Relaxed surfaces of LaRh2B2 (I4/mmm)

Miller indices refer to the conventional cell with roughly a = 3.9 Å, c = 10.2 Å. A slab's termination, or an adsorbate's site, needn't be the most stable one. Unless it was free, the lattice is the bulk crystal's, which may come from another functional.

A (001) slab (12 B, 6 La and 12 Rh atoms), relaxed in PBEsol:
30
Lattice="5.4131 0 0 0 5.4131 0 0 0 30.8566" pbc="T T F"
La 0 0 8.173
B 2.707 0 9.459
B 0 2.707 9.467
Rh 1.368 1.367 10.366
Rh 4.045 1.367 10.366
Rh 1.368 4.046 10.366
Rh 4.045 4.046 10.366
B 0 0 11.285
B 2.707 2.707 11.327
La 2.707 0 12.901
La 0 2.707 12.896
B 0 0 14.477
B 2.707 2.707 14.515
Rh 1.35 1.353 15.428
Rh 4.063 1.353 15.428
Rh 1.35 4.06 15.428
Rh 4.063 4.06 15.428
B 2.707 0 16.342
B 0 2.707 16.38
La 0 0 17.96
La 2.707 2.707 17.956
B 2.707 0 19.53
B 0 2.707 19.572
Rh 1.368 1.34 20.491
Rh 4.045 1.34 20.491
Rh 1.368 4.074 20.491
Rh 4.045 4.074 20.491
B 0 0 21.39
B 2.707 2.707 21.397
La 0 2.707 22.683

A (001) slab (6 B, 3 La and 6 Rh atoms), relaxed in PBEsol with the first 5 atoms held:
15
Lattice="3.8276 0 0 0 3.8276 0 0 0 29.2438" pbc="T T F"
La 1.914 1.914 12.892
B 0 0 14.505
Rh 1.914 0 15.428
Rh 0 1.914 15.428
B 1.914 1.914 16.352
La 0 0 8.037
B 1.914 1.914 9.305
Rh 1.914 0 10.362
Rh 0 1.914 10.362
B 0 0 11.295
La 0 0 17.952
B 1.914 1.914 19.611
Rh 1.914 0 20.483
Rh 0 1.914 20.483
B 0 0 21.182

A (105) slab (24 B, 12 La and 24 Rh atoms), relaxed in PBEsol:
60
Lattice="7.6553 0 0 -1.9138 10.8303 0 0 0 26.3957" pbc="T T F"
La 0.001 0.151 8.107
B 1.916 2.63 8.525
B 5.741 2.622 8.524
Rh 1.919 4.702 8.559
Rh 5.74 4.69 8.565
Rh 0.002 2.937 9.195
Rh 3.828 2.88 9.186
B 0.009 5.122 9.237
B 3.824 5.017 9.271
La 1.912 7.46 9.627
La 5.732 7.353 9.709
Rh 1.909 1.158 10.035
Rh 5.748 1.157 10.035
B -0.032 9.817 10.079
B 3.861 9.815 10.082
B 3.828 1.561 10.824
B 0.001 1.597 10.868
Rh 1.914 10.289 10.855
Rh 5.742 10.302 10.964
La 1.916 4.047 11.435
La 5.738 4.01 11.451
Rh -0.008 8.619 11.834
Rh 3.835 8.622 11.838
B -0.004 6.48 11.881
B 3.832 6.477 11.903
B 1.912 9.061 12.591
Rh 1.914 6.928 12.713
Rh 5.741 6.932 12.742
B 5.742 9.061 12.708
La 1.924 0.691 13.195
La 5.731 0.678 13.2
B 0 3.138 13.687
Rh 0.001 5.267 13.653
Rh 3.827 5.271 13.683
B 3.829 3.138 13.804
B 1.909 5.722 14.492
B 5.746 5.719 14.514
Rh 1.906 3.578 14.558
Rh 5.75 3.58 14.562
La 0.003 8.19 14.944
La 3.825 8.152 14.961
Rh 0 1.897 15.431
Rh 3.828 1.911 15.541
B 5.74 10.602 15.528
B 1.913 10.638 15.572
B 1.88 2.384 16.314
B 5.774 2.382 16.316
Rh 1.907 0.212 16.361
Rh 5.747 0.211 16.361
La 0.01 4.847 16.687
La 3.829 4.74 16.769
B 1.918 7.182 17.125
B 5.733 7.077 17.159
Rh 1.913 9.32 17.21
Rh 5.739 9.262 17.2
Rh 0.001 7.509 17.831
Rh 3.823 7.497 17.837
B 0 9.577 17.872
B 3.826 9.569 17.87
La -0.001 1.218 18.289

A (103) slab (12 B, 6 La and 12 Rh atoms), relaxed in PBEsol:
30
Lattice="3.8276 0 0 -1.9138 7.661 0 0 0 29.5781" pbc="T T F"
Rh 1.913 1.804 8.037
B 0 7.42 8.503
B -0.001 2.36 8.62
La 1.913 4.693 8.56
Rh 0 0.243 9.096
Rh 0 6.434 10.349
B 0 4.338 10.856
La 1.914 1.866 10.999
B 1.914 7.036 11.043
Rh 1.914 4.983 11.579
Rh 0 3.586 12.871
B 0 1.543 13.466
La 0 6.695 13.533
B 1.914 4.2 13.558
Rh 1.914 2.162 14.15
Rh 0 0.741 15.429
La 0 3.87 16.045
B 1.914 6.364 16.02
B 1.914 1.36 16.112
Rh 0 6.978 16.707
Rh 1.914 5.582 17.999
B 1.914 3.529 18.535
La 0 1.037 18.579
B 0 6.226 18.722
Rh 0 4.13 19.229
Rh 1.914 2.66 20.482
B 1.914 0.543 20.958
La 1.915 5.871 21.018
B 0 3.144 21.075
Rh 0.001 1.099 21.541

A (116) slab (16 B, 8 La and 16 Rh atoms), relaxed in PBEsol:
40
Lattice="5.4131 0 0 0 9.5737 0 0 0 25.8098" pbc="T T F"
B 0 3.817 8.037
La 0 0.323 8.066
Rh 1.351 5.361 8.089
Rh 4.062 5.361 8.089
B 0 6.887 8.357
B 2.707 1.181 9.166
Rh 1.375 2.861 9.246
Rh 4.038 2.861 9.246
B 2.707 4.551 9.44
La 2.707 7.655 9.381
B 0 8.447 10.626
Rh 1.355 0.564 10.72
Rh 4.058 0.564 10.72
B 0 2.198 10.709
La 0 5.286 10.762
B 2.707 6.209 12.114
La 2.707 3.065 12.19
Rh 1.349 7.855 12.173
Rh 4.064 7.855 12.173
B 2.707 9.482 12.239
La 0 0.798 13.619
B 0 3.954 13.571
Rh 1.357 5.582 13.637
Rh 4.056 5.582 13.637
B 0 7.227 13.695
La 2.707 8.15 15.048
B 2.707 1.665 15.1
Rh 1.352 3.299 15.089
Rh 4.061 3.299 15.089
B 2.707 4.989 15.184
La 0 5.781 16.429
B 0 8.885 16.37
Rh 1.331 1.002 16.564
Rh 4.082 1.002 16.564
B 0 2.682 16.644
B 2.707 6.549 17.453
La 2.707 3.54 17.744
Rh 1.355 8.076 17.721
Rh 4.058 8.076 17.721
B 2.707 0.046 17.773
